Relaxed point defects in AgCd2GaS4 (Pmn21)

Each is one defect in a periodic cell, named by the atoms that it adds and removes. Nearby atoms may have rearranged, and its site needn't be the most stable one. Unless it was free, the lattice is the bulk crystal's, which may come from another functional.

Ag in place of one S atom (Ag7Cd12Ga6S23, charge +1), relaxed in r2SCAN:
48
Lattice="0 6.9257 -6.6309 8.1777 0 -6.6309 -8.1777 -6.9257 -6.6309" pbc="T T T"
Ga -0.011 -1.218 -16.574
Cd 1.974 2.188 -16.613
S -1.907 -2.253 -15.823
S -0.06 0.954 -15.822
Ag -0.026 -5.851 -13.282
Cd -2.086 -2.256 -13.279
Cd 1.992 -2.286 -13.303
Ag -0.063 1.067 -13.288
Ga -4.116 1.205 -13.269
Ga 4.075 1.222 -13.257
Cd 6.135 4.639 -13.232
S -2.207 -4.701 -12.543
S -4.116 -0.945 -12.501
S -2.214 2.239 -12.537
S 2.138 2.181 -12.528
S -0.017 -1.241 -12.201
Ag 4.692 -0.868 -10.158
Cd -6.173 -4.65 -9.973
Cd -2.09 -4.661 -9.999
Ag -4.126 -0.997 -9.961
Cd -2 2.175 -10.021
Cd 1.974 2.24 -9.974
Ag 4.125 5.834 -9.965
Ga -0.022 -1.286 -9.921
Cd 6.135 2.256 -9.949
Ag 2.32 -2.031 -9.29
S -6.274 -2.212 -9.205
S -1.968 -2.222 -9.226
S -0.005 0.878 -9.165
S 1.943 4.675 -9.228
S -1.806 4.573 -9.146
S -4.129 -5.69 -8.912
S 4.035 1.197 -8.923
S -4.105 1.327 -8.903
Cd -2.082 -2.275 -6.693
Cd 2.057 4.652 -6.673
Ag -0.003 1.097 -6.634
Ga 4.066 1.201 -6.628
Cd 2.035 -2.304 -6.491
S -6.02 -4.698 -5.875
S -4.133 -0.961 -5.911
S 4.078 -0.971 -5.904
S -2.202 2.21 -5.863
S 2.172 2.222 -5.89
S -0.04 -1.245 -5.582
S 0.015 5.68 -5.584
Ga 0.039 -1.229 -3.299
S -0.014 0.929 -2.561

Ag in place of one S atom (Ag7Cd12Ga6S23, charge +3), loosely relaxed in r2SCAN:
48
Lattice="0 6.9257 -6.6309 8.1777 0 -6.6309 -8.1777 -6.9257 -6.6309" pbc="T T T"
Cd 2.148 1.549 -16.839
Ga 0.034 -1.29 -16.612
S -1.885 -2.258 -15.925
S -0.035 0.913 -15.864
Cd -2.099 -2.248 -13.432
Ag -0.029 -5.836 -13.333
Cd 2.105 -2.329 -13.331
Ag -0.205 0.826 -13.322
Ga -4.061 1.209 -13.32
Ga 4.036 1.295 -13.312
Cd 6.274 4.666 -13.256
S -2.182 -4.643 -12.657
S 2.041 2.309 -12.699
S -2.183 2.305 -12.557
S -4.034 -0.927 -12.497
S 3.904 -0.821 -12.422
S -0.006 -1.365 -12.226
Cd -2.087 -4.8 -10.183
Ga -0.51 -0.923 -10.145
Ag 4.653 -0.785 -10.051
Cd 1.938 2.281 -10.085
Cd -6.134 -4.648 -10.024
Ag -3.987 -1.167 -9.974
Cd 6.126 2.233 -9.993
Cd -2.019 2.364 -10.028
Ag 4.175 5.883 -10.007
S 1.968 4.718 -9.31
S -6.211 -2.224 -9.208
S -0.041 0.97 -9.159
S -1.793 4.693 -9.159
S -1.684 -2.431 -9.039
S 3.974 1.317 -8.986
S -4.081 -5.668 -8.946
S -3.965 1.175 -8.937
Ag 0.137 -3.513 -7.604
Ga 4.061 1.3 -6.714
Cd 2.14 4.673 -6.732
Ag -0.056 1.206 -6.597
Cd -2.252 -2.101 -6.43
S -5.98 -4.726 -5.948
Cd 2.274 -2.109 -5.905
S 4.301 -0.827 -5.928
S -2.263 2.271 -5.899
S 2.16 2.253 -5.937
S -0.015 -1.162 -5.601
S 0.132 5.725 -5.611
Ga 0.053 -1.139 -3.302
S 0.012 1.002 -2.585

Ag in place of one S atom (Ag7Cd12Ga6S23, charge -1), relaxed in r2SCAN:
48
Lattice="0 6.9257 -6.6309 8.1777 0 -6.6309 -8.1777 -6.9257 -6.6309" pbc="T T T"
Ga 0.042 -1.272 -16.765
Cd 2.063 2.359 -16.631
S -1.892 -2.262 -16.074
S -0.006 0.939 -16.073
Ag -0.088 1.648 -13.704
Cd 1.573 -2.416 -13.559
Cd -1.423 -2.375 -13.545
Ag 0.038 -5.82 -13.269
Ga 3.956 1.057 -13.256
Cd 6.098 4.592 -13.288
Ga -4.013 1.126 -13.238
S -3.769 -1.056 -12.666
S -2.165 -4.68 -12.575
S 3.773 -1.092 -12.537
S 2.067 2.115 -12.445
S -2.151 2.176 -12.392
Ag 0.096 -0.635 -12.21
Ag -3.877 -1.103 -10.124
Cd -6.1 -4.694 -9.963
Cd -2.042 -4.532 -10.036
Ag 3.958 -1.152 -9.989
Cd 6.128 2.194 -9.999
Cd 1.933 2.208 -9.863
Ag 4.083 5.897 -9.938
Ga -0.033 -1.009 -9.823
Cd -1.993 2.207 -9.807
S -6.174 -2.205 -9.46
S -1.969 4.707 -9.195
S 1.926 4.693 -9.197
S -1.894 -2.235 -8.998
S 1.855 -2.241 -9.029
S -4.026 -5.651 -8.889
S -4.152 1.179 -8.909
S 4.072 1.203 -8.922
S -0.018 1.106 -8.741
Ga 4.119 1.179 -6.646
Cd 2.27 4.667 -6.64
Cd -2.256 -2.282 -6.505
Cd 2.057 -2.329 -6.535
Ag -0.014 1.084 -6.233
S -5.914 -4.732 -5.91
S 4.098 -0.972 -5.855
S -2.354 2.159 -5.885
S 2.257 2.224 -5.866
S 0.073 5.615 -5.772
S -0.064 -1.347 -5.523
Ga -0.014 -1.254 -3.259
S 0.015 0.941 -2.572

Ag in place of one S atom (Ag7Cd12Ga6S23, charge -3), relaxed in r2SCAN:
48
Lattice="0 6.9257 -6.6309 8.1777 0 -6.6309 -8.1777 -6.9257 -6.6309" pbc="T T T"
Ga 0.039 -1.19 -16.719
Cd 1.941 2.337 -16.614
S -1.872 -2.244 -16.02
S -0.011 0.872 -15.753
Cd 1.502 -1.748 -13.552
Cd -1.404 -1.896 -13.455
Ga -3.91 1.166 -13.255
Ag -0.021 -5.701 -13.224
Ga 3.958 1.153 -13.24
Cd 6.114 4.642 -13.242
Ag 0.019 0.485 -12.826
S -2.381 -4.659 -12.672
S -3.759 -1.038 -12.632
S 3.819 -1.014 -12.552
S -1.987 2.181 -12.462
S 2.046 2.177 -12.493
S 5.84 2.205 -12.461
Ag 0.135 -3.302 -11.745
Ga -0.073 -1.055 -10.331
Cd -1.861 -4.498 -10.119
Ag -3.927 -1.05 -10.055
Ag 4.007 -1.192 -10.003
Ag 4.125 5.916 -9.95
Cd -6.034 -4.689 -9.918
Cd 6.105 2.217 -9.902
Cd -2.041 2.272 -9.902
Cd 1.922 2.282 -9.931
S -6.197 -2.204 -9.446
S -1.932 4.743 -9.159
S 1.938 4.739 -9.157
S 1.875 -2.159 -9.121
S -1.925 -2.165 -9.042
S -0.049 1.08 -8.994
S 3.997 1.187 -8.968
S -3.914 -5.628 -8.939
S -4.167 1.272 -8.895
Cd 1.959 -2.305 -6.656
Ga 3.991 1.13 -6.661
Cd -2.226 -2.292 -6.586
Cd 2.267 4.652 -6.58
Ag -0.106 1.083 -6.496
S -5.781 -4.713 -5.939
S 4.03 -1.035 -5.863
S 2.109 2.191 -5.862
S 0.08 5.707 -5.743
S -0.077 -1.282 -5.509
Ga 0.009 -1.199 -3.25
S 0.032 0.979 -2.549

Ag in place of one S atom (Ag7Cd12Ga6S23, charge +2, atomic moments summing to 0.5 μB), loosely relaxed in r2SCAN:
48
Lattice="0 6.9257 -6.6309 8.1777 0 -6.6309 -8.1777 -6.9257 -6.6309" pbc="T T T"
Cd 2.114 1.898 -16.746
Ga 0 -1.276 -16.59
S -0.058 0.965 -15.859
S -1.906 -2.233 -15.831
Ag -0.009 -5.845 -13.315
Cd 2.025 -2.251 -13.267
Cd -2.054 -2.228 -13.298
Ga -4.085 1.205 -13.288
Ag -0.04 1.2 -13.319
Cd 6.196 4.665 -13.26
Ga 4.102 1.237 -13.242
S -2.173 -4.669 -12.593
S 2.159 2.233 -12.553
S -4.087 -0.936 -12.505
S 4.022 -0.913 -12.465
S -2.201 2.26 -12.528
S -0.002 -1.172 -12.21
Cd -2.161 -4.718 -10.092
Ag 4.671 -0.854 -10.073
Cd -6.164 -4.665 -9.988
Ga -0.156 -1.184 -9.972
Ag -4.213 -1.027 -9.996
Cd -1.95 2.213 -10.005
Cd 1.992 2.254 -9.981
Cd 6.144 2.265 -9.951
Ag 4.141 5.823 -10.008
S 1.964 4.688 -9.254
S -2.039 -2.251 -9.19
S -6.282 -2.237 -9.167
S -1.779 4.596 -9.161
S 0.034 0.882 -9.122
S -4.128 -5.719 -8.922
S 4.043 1.244 -8.937
S -4.021 1.264 -8.891
Ag 0.35 -3.308 -8.486
Ga 4.076 1.259 -6.663
Cd 2.084 4.666 -6.702
Cd -2.137 -2.217 -6.588
Ag -0.015 1.16 -6.59
Cd 2.143 -2.217 -6.345
S -5.998 -4.686 -5.928
S 4.17 -0.906 -5.926
S -2.197 2.254 -5.861
S 2.185 2.252 -5.894
S -0.017 -1.211 -5.603
S 0.061 5.707 -5.584
Ga 0.054 -1.214 -3.305
S -0.003 0.941 -2.574

Ag in place of one S atom (Ag7Cd12Ga6S23, charge -2, atomic moments summing to 0.6 μB), relaxed in r2SCAN:
48
Lattice="0 6.9257 -6.6309 8.1777 0 -6.6309 -8.1777 -6.9257 -6.6309" pbc="T T T"
Ga 0.022 -1.19 -16.771
Cd 2.059 2.326 -16.609
S -1.845 -2.236 -15.966
S -0.036 0.972 -15.991
Cd 1.485 -1.444 -13.525
Cd -1.436 -1.576 -13.441
Ag -0.014 0.848 -13.297
Cd 6.124 4.624 -13.289
Ag -0.027 -5.67 -13.198
Ga -4.031 1.209 -13.244
Ga 4.021 1.158 -13.212
S -2.307 -4.525 -12.639
S -3.846 -0.982 -12.61
S 3.832 -0.996 -12.491
S -2.069 2.156 -12.466
S 2.09 2.158 -12.47
Ag 0.113 -3.188 -11.876
Cd -2.058 -4.535 -10.1
Ag -3.975 -1.126 -10.06
Ga -0.019 -1.472 -10.045
Cd -6.136 -4.661 -9.931
Ag 4.008 -1.175 -9.94
Cd -2.007 2.159 -9.899
Cd 1.959 2.167 -9.908
Cd 6.145 2.235 -9.924
Ag 4.128 5.846 -9.893
S -6.252 -2.183 -9.373
S -0.021 0.81 -9.199
S -1.924 4.641 -9.206
S 1.92 4.649 -9.208
S -2.002 -2.26 -8.952
S -4.054 -5.667 -8.912
S 1.964 -2.272 -8.945
S -4.121 1.189 -8.867
S 4.07 1.187 -8.918
Ag -0.04 1.061 -6.675
Ga 4.067 1.189 -6.617
Cd 2.242 4.636 -6.643
Cd -2.23 -2.303 -6.472
Cd 2.065 -2.296 -6.462
S -5.871 -4.6 -5.906
S -2.247 2.188 -5.858
S 2.127 2.195 -5.875
S 4.131 -0.97 -5.814
S 0.081 5.708 -5.784
S -0.064 -1.259 -5.536
Ga -0.002 -1.24 -3.271
S 0.009 0.924 -2.524

Ag in place of one Cd atom (Ag7Cd11Ga6S24, charge -1), relaxed in r2SCAN:
48
Lattice="0 6.9257 -6.6309 8.1777 0 -6.6309 -8.1777 -6.9257 -6.6309" pbc="T T T"
Ga -0.006 -1.187 -16.56
Ag 2.022 2.291 -16.633
S -1.901 -2.263 -15.828
S 0.026 0.935 -15.822
Ag 0.02 -5.816 -13.264
Cd 2.069 -2.297 -13.289
Cd -2.042 -2.238 -13.279
Ag -0.013 1.09 -13.297
Ga -4.115 1.231 -13.273
Ga 4.102 1.198 -13.296
Cd 6.111 4.675 -13.295
S -2.186 -4.683 -12.523
S -4.091 -0.946 -12.518
S -2.193 2.239 -12.523
S 2.2 2.224 -12.513
S 0.022 -1.236 -12.213
Cd -6.144 -4.664 -9.955
Cd -1.963 -4.695 -9.967
Ag -4.081 -1.063 -9.954
Ag 4.087 -1.102 -9.951
Cd -2.087 2.227 -9.969
Cd 2.026 2.248 -9.985
Cd 6.15 2.245 -9.98
Ag 4.12 5.833 -9.962
Ga 0.032 -1.217 -9.927
S -6.277 -2.233 -9.216
S -1.896 -2.242 -9.217
S 1.912 -2.219 -9.214
S -0.015 0.965 -9.201
S -1.902 4.677 -9.207
S 1.91 4.689 -9.209
S -4.074 -5.68 -8.928
S -4.121 1.25 -8.903
S 4.085 1.25 -8.899
Cd -2.07 -2.26 -6.675
Cd 2.047 -2.283 -6.709
Ag -0.003 1.093 -6.653
Cd 2.058 4.676 -6.656
Ga 4.089 1.216 -6.622
S -5.991 -4.698 -5.906
S -4.092 -0.953 -5.872
S 4.069 -0.951 -5.882
S -2.183 2.243 -5.886
S 2.182 2.236 -5.881
S 0.005 -1.252 -5.593
S -0.005 5.675 -5.588
Ga -0.001 -1.226 -3.318
S -0.002 0.934 -2.566

Ag in place of one Ga atom (Ag7Cd12Ga5S24, charge -2), relaxed in r2SCAN:
48
Lattice="0 6.9257 -6.6309 8.1777 0 -6.6309 -8.1777 -6.9257 -6.6309" pbc="T T T"
Ga -0.013 -1.221 -16.596
Cd 2.08 2.274 -16.574
S -1.918 -2.261 -15.893
S -0.006 0.945 -15.909
Ag 0.003 -5.823 -13.277
Cd -2.004 -2.236 -13.329
Cd 2.032 -2.244 -13.316
Ag -0.035 1.096 -13.343
Ga 4.061 1.182 -13.255
Cd 6.098 4.674 -13.312
Ga -4.096 1.194 -13.243
S -2.185 -4.688 -12.536
S -4.098 -0.98 -12.536
S -2.211 2.214 -12.475
S 2.171 2.198 -12.486
S 0.01 -1.223 -12.397
Cd -6.118 -4.672 -9.951
Cd -2.06 -4.641 -9.965
Ag -4.109 -1.133 -9.991
Cd 6.139 2.233 -9.986
Ag 4.127 5.829 -9.991
Ag 0.025 -1.22 -9.89
Ag 4.122 -1.06 -9.941
Cd -2.013 2.28 -9.925
Cd 1.964 2.272 -9.947
S -6.302 -2.25 -9.252
S -1.881 4.747 -9.203
S 1.942 4.745 -9.215
S -2.1 -2.331 -9.147
S 2.132 -2.327 -9.144
S -0.017 1.153 -9.07
S -4.106 -5.739 -8.889
S -4.066 1.177 -8.892
S 4.071 1.289 -8.899
Cd -2.1 -2.294 -6.692
Cd 2.072 -2.317 -6.691
Cd 2.059 4.649 -6.679
Ag -0.014 1.116 -6.585
Ga 4.1 1.216 -6.631
S -5.988 -4.703 -5.889
S 4.082 -0.938 -5.879
S 2.209 2.235 -5.857
S -2.23 2.256 -5.879
S -4.1 -0.956 -5.848
S 0.006 -1.269 -5.599
S -0.001 5.665 -5.622
Ga 0.027 -1.209 -3.335
S 0.006 0.959 -2.577

Ag in place of one Ga atom (Ag7Cd12Ga5S24, charge -1, atomic moments summing to 0.8 μB), relaxed in r2SCAN:
48
Lattice="0 6.9257 -6.6309 8.1777 0 -6.6309 -8.1777 -6.9257 -6.6309" pbc="T T T"
Ga -0.022 -1.201 -16.602
Cd 2.044 2.295 -16.608
S -1.924 -2.242 -15.895
S -0.019 0.968 -15.877
Ag 0.007 -5.821 -13.284
Cd -2.025 -2.25 -13.345
Cd 2.049 -2.247 -13.34
Ag -0.025 1.049 -13.312
Ga -4.087 1.199 -13.25
Ga 4.063 1.19 -13.252
Cd 6.103 4.679 -13.302
S -2.184 -4.691 -12.544
S -4.094 -0.97 -12.534
S -2.186 2.209 -12.481
S 2.162 2.207 -12.502
S 0.009 -1.275 -12.362
Cd -6.128 -4.668 -9.954
Cd -2.069 -4.626 -9.992
Ag -4.136 -1.08 -9.99
Cd 6.154 2.25 -9.987
Cd 1.987 2.256 -9.953
Ag 4.104 5.844 -9.988
Ag -0.005 -1.272 -9.865
Ag 4.196 -1.065 -9.921
Cd -1.992 2.221 -9.928
S -6.31 -2.235 -9.257
S 2.138 -2.259 -9.185
S -1.855 4.681 -9.205
S 1.94 4.713 -9.215
S -2.143 -2.288 -9.146
S 0.018 1.067 -9.036
S -4.096 -5.715 -8.897
S -4.098 1.226 -8.9
S 4.089 1.278 -8.908
Cd -2.108 -2.285 -6.663
Cd 2.063 -2.299 -6.695
Cd 2.059 4.654 -6.671
Ga 4.094 1.212 -6.634
Ag -0.014 1.11 -6.55
S -5.983 -4.694 -5.9
S 4.076 -0.944 -5.885
S 2.208 2.238 -5.861
S -2.226 2.255 -5.885
S -4.109 -0.948 -5.842
S 0.004 -1.271 -5.602
S 0 5.681 -5.622
Ga 0.034 -1.22 -3.333
S 0.005 0.945 -2.58

Cd in place of one S atom (Ag6Cd13Ga6S23, charge +2), relaxed in r2SCAN:
48
Lattice="0 6.9257 -6.6309 8.1777 0 -6.6309 -8.1777 -6.9257 -6.6309" pbc="T T T"
Cd 2.048 1.783 -16.749
Ga -0.031 -1.247 -16.576
S -1.93 -2.257 -15.843
S -0.076 0.934 -15.823
Ag -0.034 -5.854 -13.291
Cd -2.112 -2.259 -13.317
Cd 2.03 -2.287 -13.32
Ag -0.071 1.09 -13.308
Ga -4.094 1.201 -13.303
Ga 4.09 1.218 -13.229
Cd 6.183 4.623 -13.22
Cd 2.129 4.633 -12.741
S -2.193 -4.684 -12.568
S -4.106 -0.932 -12.496
S -2.204 2.245 -12.548
S 2.134 2.158 -12.527
S -0.019 -1.232 -12.253
Ag 4.641 -0.877 -10.124
Cd -6.162 -4.651 -9.987
Cd -2.083 -4.677 -10.046
Ga -0.27 -1.118 -10.044
Ag -4.163 -0.986 -9.963
Cd 1.984 2.243 -9.969
Cd -1.994 2.257 -10.043
Ag 4.116 5.848 -9.962
Cd 6.141 2.246 -9.938
Cd 2.255 -2.125 -9.264
S -6.283 -2.215 -9.203
S -2.007 -2.234 -9.224
S 1.933 4.683 -9.24
S -0.023 0.913 -9.143
S -1.813 4.61 -9.133
S -4.11 -5.678 -8.934
S 4.027 1.206 -8.925
S -4.044 1.332 -8.88
Cd -2.075 -2.267 -6.673
Cd 2.073 4.661 -6.679
Ag -0.003 1.118 -6.603
Ga 4.07 1.233 -6.636
S -6.007 -4.702 -5.922
S -4.129 -0.964 -5.889
S 4.16 -0.933 -5.9
S 2.173 2.232 -5.9
S -2.197 2.207 -5.848
S -0.039 -1.225 -5.579
S 0.041 5.692 -5.582
Ga 0.029 -1.198 -3.289
S -0.001 0.948 -2.555

Cd in place of one S atom (Ag6Cd13Ga6S23, charge +4), loosely relaxed in r2SCAN:
48
Lattice="0 6.9257 -6.6309 8.1777 0 -6.6309 -8.1777 -6.9257 -6.6309" pbc="T T T"
Ga 0.051 -1.794 -16.737
Cd 2.459 2.63 -16.642
S -1.869 -2.301 -15.758
Ag 0.136 -3.605 -14.48
Cd 5.981 4.519 -13.358
Ga -4.125 1.158 -13.19
Ga 4.045 1.194 -13.208
Cd -0.087 -6.052 -13.058
Cd -2.147 -2.191 -13.127
Cd 2.182 -2.118 -13.144
Ag -0.111 1.172 -12.632
S 2.146 2.207 -12.503
S -2.181 -4.72 -12.419
S -4.191 -0.983 -12.412
S -2.309 2.253 -12.424
S 0.005 -1.303 -12.164
Cd -2.474 -4.35 -9.951
Cd 6.017 2.086 -10.019
Cd 2.001 2.204 -9.964
Ag 4.087 5.701 -9.958
Cd -6.098 -4.926 -9.923
Ga 0.039 -1.208 -9.873
Ag -3.852 -1.146 -9.939
Cd -2.073 2.149 -9.869
Ag 4.138 -1.045 -9.847
S -6.172 -2.285 -9.19
S -1.941 4.611 -9.206
S 1.931 4.631 -9.174
S 1.942 -2.123 -9.065
S -0.012 0.933 -9.134
S -1.812 -2.225 -9.001
S -4.181 1.114 -8.861
S -4.051 -5.868 -8.83
S 4.038 1.252 -8.803
Cd 2.172 4.456 -6.704
Ag 0.002 1.07 -6.624
Ga 4.065 1.117 -6.558
Cd 2.052 -2.272 -6.515
Cd -1.996 -2.239 -6.459
S -2.191 2.165 -5.875
S -6.091 -4.717 -5.85
S 4.132 -1.008 -5.803
S 2.183 2.126 -5.78
S -4.028 -0.925 -5.748
S 0.009 5.444 -5.652
S 0.046 -1.193 -5.472
Ga -0.002 -1.365 -3.236
S -0.067 0.869 -2.403

Cd in place of one S atom (Ag6Cd13Ga6S23, charge -2), relaxed in r2SCAN:
48
Lattice="0 6.9257 -6.6309 8.1777 0 -6.6309 -8.1777 -6.9257 -6.6309" pbc="T T T"
Ga 0.043 -1.173 -16.809
Cd 2.044 2.292 -16.591
S -1.86 -2.214 -16.053
S -0.013 0.918 -15.9
Cd 1.5 -1.474 -13.652
Cd -1.385 -1.565 -13.591
Ag -0.048 -5.792 -13.258
Cd 6.092 4.619 -13.272
Ga -3.945 1.123 -13.202
Ga 4 1.151 -13.202
S -2.332 -4.699 -12.629
S -3.745 -1.076 -12.621
S 3.819 -1.026 -12.551
Ag 0.022 0.629 -12.64
S 2.088 2.186 -12.459
S -2.045 2.189 -12.432
S 5.876 2.201 -12.442
Cd 0.089 -3.241 -11.874
Ga -0.067 -0.986 -10.253
Cd -2.005 -4.577 -10.075
Ag 3.981 -1.186 -9.992
Ag -3.914 -1.107 -10.042
Ag 4.113 5.905 -9.977
Cd -6.07 -4.672 -9.889
Cd 6.102 2.236 -9.882
Cd -2.021 2.27 -9.867
Cd 1.953 2.277 -9.893
S -6.207 -2.175 -9.465
S -1.954 4.738 -9.18
S 1.936 4.735 -9.179
S -1.892 -2.222 -9.074
S 1.856 -2.208 -9.148
S -3.991 -5.67 -8.876
S -0.027 1.073 -8.939
S -4.115 1.218 -8.858
S 4.021 1.178 -8.928
Cd 1.941 -2.318 -6.674
Cd -2.234 -2.307 -6.614
Ga 4.022 1.106 -6.631
Cd 2.294 4.609 -6.625
Ag -0.068 1.072 -6.428
S -5.837 -4.812 -5.893
S 4.015 -1.059 -5.88
S 2.161 2.18 -5.833
S 0.092 5.63 -5.809
S -0.094 -1.313 -5.526
Ga -0.006 -1.219 -3.265
S 0.016 0.966 -2.571

Cd in place of one S atom (Ag6Cd13Ga6S23, charge -4), loosely relaxed in r2SCAN:
48
Lattice="0 6.9257 -6.6309 8.1777 0 -6.6309 -8.1777 -6.9257 -6.6309" pbc="T T T"
Ga -0.006 -1.175 -16.693
S 0.024 0.831 -15.66
Cd -2.037 -1.995 -13.583
Cd 2.119 -1.834 -13.605
Ga -3.81 1.179 -13.373
Ga 4.067 1.224 -13.292
Cd 6.101 4.766 -13.236
Ag -0.01 -0.038 -13.115
Ag 0.13 -5.293 -13.04
S -2.482 -4.617 -12.73
S -4.156 -0.935 -12.54
S -1.831 2.007 -12.465
S 2.063 2.018 -12.476
S 8.125 5.994 -12.355
Cd 0.049 -2.548 -12.028
Cd -1.563 -4.356 -10.293
Cd 1.53 -4.314 -10.335
Ag 3.967 -1.203 -9.994
Ga -0.026 -0.969 -10.014
Cd -2.173 2.223 -9.95
Cd 1.933 2.279 -9.972
Cd -5.967 -4.759 -9.872
Ag -3.938 -0.92 -9.941
Cd 6.141 2.158 -9.938
Ag 3.999 5.955 -9.941
S -6.21 -2.243 -9.615
S 6.216 4.648 -9.556
S -1.927 4.714 -9.158
S 1.919 4.704 -9.083
S -3.733 -5.594 -9.046
S -1.944 -2.12 -8.975
S -0.089 1.16 -8.98
S 3.988 1.198 -8.994
S 1.888 -2.102 -8.948
S -4.328 1.422 -8.925
Ga 3.902 1.157 -6.69
Cd -1.993 -2.462 -6.523
Cd 2.055 -2.482 -6.529
Ag -0.147 0.982 -6.472
Cd 1.982 4.662 -6.478
S -5.512 -4.482 -6.113
S 3.995 -0.983 -5.855
S -3.878 -0.886 -5.855
S -2.255 2.323 -5.88
S 2.023 2.176 -5.84
S 0.056 -1.308 -5.444
Ga 0.013 -1.206 -3.188
S 0.056 0.974 -2.459

Cd in place of one S atom (Ag6Cd13Ga6S23, charge +3, atomic moments summing to 0.5 μB), loosely relaxed in r2SCAN:
48
Lattice="0 6.9257 -6.6309 8.1777 0 -6.6309 -8.1777 -6.9257 -6.6309" pbc="T T T"
Cd 2.402 2.505 -16.616
Ga 0.013 -1.043 -16.493
S -1.928 -2.213 -15.778
Ag 0 -3.56 -14.79
Cd 6.063 4.561 -13.282
Cd -0.012 -6.054 -13.163
Cd -2.168 -2.194 -13.197
Cd 2.165 -2.187 -13.236
Ga -4.104 1.144 -13.171
Ga 4.067 1.156 -13.183
Ag -0.06 1.082 -12.646
S -2.146 -4.733 -12.464
S 2.17 2.184 -12.473
S -4.183 -0.988 -12.381
S -2.253 2.208 -12.423
S 0.006 -1.379 -12.167
Cd -2.345 -4.481 -9.979
Cd 6.031 2.204 -10.01
Ag 4.003 5.746 -9.952
Cd -6.082 -4.814 -9.942
Ga 0.036 -1.257 -9.888
Ag -3.911 -1.231 -9.879
Cd -2.05 2.136 -9.861
Cd 2.019 2.177 -9.923
Ag 4.113 -1.114 -9.839
S -6.231 -2.252 -9.186
S -1.94 4.589 -9.163
S 1.928 -2.206 -9.069
S 0 0.881 -9.123
S 1.9 4.603 -9.132
S -1.81 -2.297 -9.025
S -4.062 -5.828 -8.824
S -4.141 1.08 -8.841
S 4.081 1.204 -8.829
Ag 0.014 1.048 -6.594
Ga 4.085 1.121 -6.573
Cd 2.084 4.526 -6.627
Cd -2.025 -2.276 -6.481
Cd 2.062 -2.3 -6.518
S -2.18 2.162 -5.871
S -6.052 -4.725 -5.842
S 4.12 -1.009 -5.809
S 2.204 2.142 -5.807
S -4.054 -0.972 -5.742
S 0.031 -1.245 -5.487
S -0.005 5.528 -5.537
Ga -0.015 -1.389 -3.243
S -0.04 0.857 -2.482

Cd in place of one S atom (Ag6Cd13Ga6S23, charge -1, atomic moments summing to 0.6 μB), relaxed in r2SCAN:
48
Lattice="0 6.9257 -6.6309 8.1777 0 -6.6309 -8.1777 -6.9257 -6.6309" pbc="T T T"
Ga 0.032 -1.187 -16.848
Cd 2.101 2.276 -16.555
S -1.852 -2.223 -16.059
S -0.032 0.959 -16.001
Cd 1.531 -1.348 -13.691
Cd -1.471 -1.42 -13.646
Ag 0.005 0.902 -13.272
Cd 6.11 4.624 -13.296
Ag -0.029 -5.641 -13.173
Ga 4.053 1.144 -13.195
Ga -4.04 1.19 -13.205
S -2.307 -4.557 -12.582
S -3.822 -1.008 -12.616
S 3.812 -1.012 -12.49
S 2.113 2.147 -12.462
S -2.077 2.153 -12.455
Cd 0.06 -3.04 -11.944
Ag -3.914 -1.15 -10.073
Cd -2.115 -4.608 -10.038
Cd -6.16 -4.68 -9.93
Ga -0.01 -1.438 -9.9
Ag 3.987 -1.17 -9.936
Cd -2.002 2.16 -9.891
Cd 1.98 2.156 -9.9
Cd 6.154 2.216 -9.921
Ag 4.079 5.856 -9.913
S -6.235 -2.177 -9.456
S -0.011 0.811 -9.157
S -1.943 4.635 -9.21
S 1.908 4.633 -9.215
S -4.1 -5.688 -8.868
S -1.98 -2.304 -8.935
S 1.963 -2.304 -8.93
S -4.089 1.145 -8.85
S 4.084 1.183 -8.9
Cd 2.255 4.629 -6.662
Ag -0.019 1.066 -6.631
Ga 4.066 1.177 -6.608
Cd -2.239 -2.3 -6.446
Cd 2.036 -2.3 -6.436
S -2.232 2.189 -5.851
S 2.148 2.199 -5.868
S -5.88 -4.637 -5.848
S 4.112 -0.977 -5.826
S 0.086 5.71 -5.844
S -0.081 -1.256 -5.524
Ga -0.017 -1.247 -3.257
S 0.004 0.918 -2.5

Cd in place of one S atom (Ag6Cd13Ga6S23, charge -3, atomic moments summing to 0.6 μB), relaxed in r2SCAN:
48
Lattice="0 6.9257 -6.6309 8.1777 0 -6.6309 -8.1777 -6.9257 -6.6309" pbc="T T T"
Ga 0.022 -1.18 -16.703
S 0.014 0.785 -15.593
Cd -1.929 -2.054 -13.653
Cd 2.005 -1.99 -13.671
Ga -3.826 1.223 -13.37
Ga 3.999 1.199 -13.313
Cd 6.105 4.738 -13.249
Ag 0.088 -5.404 -13.044
Ag 0.019 -0.033 -12.95
S -2.429 -4.605 -12.7
S -4.018 -0.932 -12.596
S -1.86 2.05 -12.474
S 2.008 2.027 -12.501
S 5.858 2.289 -12.524
Cd 0.043 -2.637 -11.89
Cd -1.575 -4.39 -10.196
Cd 1.582 -4.377 -10.187
Ag 3.992 -1.176 -9.992
Ag -3.91 -0.901 -9.997
Ga -0.027 -0.938 -9.953
Cd 6.157 2.156 -9.967
Cd 1.936 2.283 -9.981
Ag 4.026 5.999 -9.965
Cd -5.978 -4.76 -9.934
Cd -2.167 2.241 -9.948
S -6.18 -2.235 -9.599
S 6.239 4.654 -9.569
S -1.926 4.732 -9.171
S 1.94 4.726 -9.139
S -3.759 -5.555 -9.035
S -1.944 -2.089 -8.968
S -0.088 1.19 -8.961
S 4.006 1.222 -9.006
S -4.343 1.417 -8.955
S 1.891 -2.069 -8.947
Ga 3.943 1.181 -6.71
Cd 2.082 4.697 -6.552
Cd -2.055 -2.398 -6.506
Cd 2.028 -2.439 -6.515
Ag -0.138 1.058 -6.446
S -5.607 -4.536 -6.062
S 4.016 -0.962 -5.876
S -4.074 -0.941 -5.902
S 2.069 2.216 -5.883
S 0 5.917 -5.733
S 0.013 -1.267 -5.468
Ga 0.015 -1.189 -3.21
S 0.066 0.987 -2.48
